Relaxed point defects in ScGe (Cmcm)

Each is one defect in a periodic cell, named by the atoms that it adds and removes. Nearby atoms may have rearranged, and its site needn't be the most stable one. Unless it was free, the lattice is the bulk crystal's, which may come from another functional.

Sb in place of one Sc atom (Ge24SbSc23), relaxed in r2SCAN:
48
Lattice="0 -10.0848 0 6.0188 5.0424 -7.5351 6.0188 -5.0424 7.5351" pbc="T T T"
Sb 6.019 -3.17 -6.593
Ge 6.019 -0.549 -6.593
Sc 4.039 -1.405 -4.759
Sc 7.999 -1.405 -4.759
Sc 6.019 -6.328 -4.741
Ge 3.969 -4.236 -4.671
Ge 8.068 -4.236 -4.671
Ge 6.019 1.018 -4.662
Ge 6.019 -0.914 -2.87
Ge 3.984 -5.982 -2.8
Ge 8.054 -5.982 -2.8
Sc 6.019 -3.685 -2.845
Sc 4.009 1.36 -2.83
Sc 8.029 1.36 -2.83
Ge 2.049 -9.278 -0.98
Ge 9.988 -9.278 -0.98
Ge 6.019 -9.193 -0.962
Sc 4.054 -1.412 -0.957
Sc 7.984 -1.412 -0.957
Sc 1.98 -6.448 -0.892
Sc 6.019 -6.447 -0.945
Sc 10.058 -6.448 -0.892
Ge 4.017 -4.169 -0.948
Ge 8.02 -4.169 -0.948
Sc 4.055 -8.732 0.942
Sc 7.983 -8.732 0.942
Ge 4.016 -5.985 0.942
Ge 8.022 -5.985 0.942
Sc 6.019 -3.695 0.942
Sc 2.051 -3.634 0.942
Sc 9.987 -3.634 0.942
Ge 2.067 -0.917 0.942
Ge 6.019 -0.93 0.942
Ge 9.971 -0.917 0.942
Sc 4.054 -11.497 2.841
Sc 7.984 -11.497 2.841
Ge 6.019 -9.193 2.846
Sc 6.019 -6.447 2.828
Ge 4.017 -4.169 2.832
Ge 8.02 -4.169 2.832
Sc 4.009 -8.725 4.714
Sc 8.029 -8.725 4.714
Ge 3.984 -5.982 4.684
Ge 8.054 -5.982 4.684
Sc 6.019 -3.685 4.729
Ge 6.019 -10.999 4.754
Ge 6.019 -9.067 6.546
Sc 6.019 -6.328 6.625

Sb in place of one Ge atom (Ge23SbSc24), relaxed in r2SCAN:
48
Lattice="0 -10.0848 0 6.0188 5.0424 -7.5351 6.0188 -5.0424 7.5351" pbc="T T T"
Sc 6.024 -3.783 -6.591
Sb 6.024 -0.989 -6.591
Sc 6.024 -6.401 -4.71
Ge 4.02 -4.132 -4.709
Ge 8.029 -4.133 -4.708
Sc 3.969 -1.383 -4.642
Sc 8.079 -1.384 -4.641
Ge 6.024 0.992 -4.626
Ge 4.033 -5.935 -2.838
Ge 8.015 -5.935 -2.838
Sc 6.024 -3.655 -2.813
Ge 6.024 -0.888 -2.809
Sc 4.007 1.39 -2.806
Sc 8.041 1.39 -2.806
Sc 2.06 -6.426 -1.006
Sc 9.988 -6.426 -1.006
Ge 2.01 -9.175 -0.939
Ge 6.024 -9.184 -0.925
Ge 10.039 -9.175 -0.939
Sc 6.024 -6.414 -0.934
Ge 4.015 -4.134 -0.937
Ge 8.033 -4.134 -0.938
Sc 4.014 -1.378 -0.937
Sc 8.034 -1.378 -0.936
Sc 4.012 -8.71 0.944
Sc 8.037 -8.71 0.944
Ge 4.016 -5.95 0.944
Ge 8.032 -5.95 0.944
Sc 2.001 -3.662 0.944
Sc 6.024 -3.666 0.944
Sc 10.046 -3.662 0.944
Ge 2.019 -0.916 0.944
Ge 6.024 -0.906 0.944
Ge 10.029 -0.916 0.944
Sc 4.014 -11.463 2.824
Sc 8.034 -11.463 2.824
Ge 6.024 -9.184 2.812
Sc 6.024 -6.414 2.821
Ge 4.016 -4.134 2.825
Ge 8.033 -4.134 2.825
Ge 6.024 -10.973 4.696
Sc 4.008 -8.695 4.693
Sc 8.041 -8.695 4.694
Ge 4.033 -5.935 4.726
Ge 8.015 -5.935 4.726
Sc 6.024 -3.655 4.7
Ge 6.024 -9.093 6.514
Sc 6.024 -6.401 6.598
